Relaxed structures: I4/mmm In(110) on Pnma CaMnO3(010)

5 cells of In(110) on 2 of CaMnO3(010), with [1-1-3] along [101]; the film is strained by +0.5% and −0.2% in the plane and −0.1% along its normal. The learned potential PET-MAD placed the film on the substrate, for up to three pairs of terminations. DFT then relaxed up to 6 Å on each side of the interface, with the rest of the substrate held and the rest of the film rigid, and the same atoms of each slab alone.

The strained slab of I4/mmm In(110) alone (In25), relaxed in r2SCAN+rVV10:
25
Lattice="5.2433 5.2808 0 -5.2433 5.2808 0 0 0 22.4" pbc="T T F"
In -1.225 1.361 6.394
In 1.921 2.416 6.393
In -2.274 4.532 6.398
In 0.877 5.588 6.396
In -0.175 8.749 6.4
In -0.185 3.482 8.802
In 2.962 4.536 8.806
In -4.382 5.594 8.805
In -1.235 6.648 8.807
In 1.915 7.705 8.808
In -1.249 1.392 11.198
In 1.897 2.448 11.198
In -2.297 4.56 11.198
In 0.849 5.616 11.198
In -0.2 8.785 11.198
In -0.199 3.499 13.531
In 2.947 4.555 13.531
In -4.394 5.611 13.531
In -1.248 6.667 13.531
In 1.898 7.723 13.531
In -1.247 1.39 15.864
In 1.899 2.446 15.864
In -2.296 4.559 15.864
In 0.85 5.615 15.864
In -0.199 8.783 15.864

The interface (Ca24In25Mn24O72), relaxed in r2SCAN+rVV10:
145
Lattice="5.2433 5.2808 0 -5.2433 5.2808 0 0 0 48" pbc="T T F"
O 0.865 1.437 7.383
O -3.485 4.077 7.383
O 1.759 4.077 7.383
O 0.865 6.717 7.383
Mn 2.286 2.449 7.885
Mn -4.905 5.09 7.885
Mn 0.339 5.09 7.885
Mn 2.286 7.729 7.885
O -0.947 3.978 8.016
O -1.672 6.618 8.014
O 3.571 6.618 8.014
O -0.947 9.259 8.016
Ca -0.235 2.422 9.572
Ca -2.385 5.061 9.572
Ca 2.858 5.061 9.572
Ca -0.235 7.703 9.572
O 2.102 2.802 9.69
O -4.723 5.444 9.691
O 0.521 5.444 9.691
O 2.102 8.082 9.69
O -1.127 3.815 11.217
O -1.494 6.455 11.218
O 3.749 6.455 11.218
O -1.127 9.096 11.217
Mn 2.575 2.656 11.541
Mn -5.197 5.296 11.541
Mn 0.047 5.296 11.541
Mn 2.575 7.937 11.541
O 1.127 1.508 11.862
O -3.748 4.148 11.862
O 1.495 4.148 11.862
O 1.127 6.789 11.862
O -2.27 2.588 13.395
Ca 0.039 2.849 13.395
O -0.352 5.229 13.395
O 4.891 5.229 13.395
Ca -2.66 5.49 13.395
Ca 2.583 5.49 13.395
O -2.27 7.869 13.395
Ca 0.039 8.13 13.395
O 1.099 1.53 14.985
O -3.72 4.17 14.985
O 1.523 4.17 14.985
O 1.099 6.811 14.985
Mn 0 0 15.247
Mn -2.622 2.64 15.247
Mn 2.622 2.64 15.247
Mn 0 5.281 15.247
O -1.099 3.751 15.509
O -1.523 6.391 15.509
O 3.72 6.391 15.509
O -1.098 9.031 15.509
Ca -0.039 2.431 17.1
O 2.27 2.692 17.1
Ca -2.583 5.072 17.1
Ca 2.66 5.072 17.1
O -4.891 5.333 17.1
O 0.352 5.333 17.1
Ca -0.039 7.712 17.1
O 2.27 7.973 17.1
O -1.099 3.751 18.69
O -1.523 6.391 18.69
O 3.72 6.391 18.69
O -1.098 9.031 18.69
Mn 0 0 18.952
Mn -2.622 2.64 18.952
Mn 2.622 2.64 18.952
Mn 0 5.281 18.952
O 1.099 1.53 19.214
O -3.72 4.17 19.214
O 1.523 4.17 19.214
O 1.099 6.811 19.214
O -2.27 2.588 20.804
Ca 0.039 2.849 20.804
O -0.352 5.229 20.804
O 4.891 5.229 20.804
Ca -2.66 5.49 20.804
Ca 2.583 5.49 20.804
O -2.27 7.869 20.804
Ca 0.039 8.13 20.804
O 1.099 1.53 22.395
O -3.72 4.17 22.395
O 1.523 4.17 22.395
O 1.099 6.811 22.395
Mn 0 0 22.657
Mn -2.622 2.64 22.657
Mn 2.622 2.64 22.657
Mn 0 5.281 22.657
O -1.099 3.751 22.919
O -1.523 6.391 22.919
O 3.72 6.391 22.919
O -1.098 9.031 22.919
Ca -0.044 2.441 24.483
O 2.273 2.687 24.517
Ca -2.587 5.08 24.483
Ca 2.654 5.084 24.497
O -4.909 5.344 24.513
O 0.336 5.32 24.486
Ca -0.016 7.715 24.477
O 2.305 7.98 24.486
O -1.096 3.757 26.154
O -1.511 6.388 26.162
O 3.727 6.38 26.176
O -1.097 9.008 26.16
Mn -2.617 2.645 26.378
Mn 2.605 2.629 26.374
Mn 0.027 5.271 26.374
Mn 0.002 10.555 26.38
O 1.133 6.788 26.537
O -3.74 4.157 26.596
O 1.538 4.152 26.626
O 1.103 1.508 26.659
Ca -2.493 5.365 28.038
Ca -0.024 8.006 27.993
Ca -0.08 2.843 28.069
Ca 2.578 5.541 28.105
O -2.4 2.623 28.211
O -0.176 5.262 28.212
O 4.95 5.192 28.314
O -2.364 7.824 28.322
In 0.169 10.346 30.44
In 2.6 2.823 30.456
In 0.422 7.241 31.278
In -2.151 5.239 31.53
In -0.362 2.705 31.569
In 2.817 5.494 32.056
In -3.072 3.229 33.681
In -1.174 8.259 33.705
In 0.27 4.831 33.79
In 1.203 1.361 33.856
In -0.931 2.616 36.14
In 2.215 3.672 36.14
In -1.979 5.785 36.14
In 1.167 6.841 36.14
In 0.118 10.009 36.14
In 1.168 1.555 38.473
In -3.027 3.667 38.473
In 0.119 4.723 38.473
In 3.265 5.779 38.473
In -0.93 7.892 38.473
In -0.929 2.615 40.806
In 2.217 3.671 40.806
In -1.978 5.783 40.806
In 1.168 6.839 40.806
In 0.119 10.008 40.806
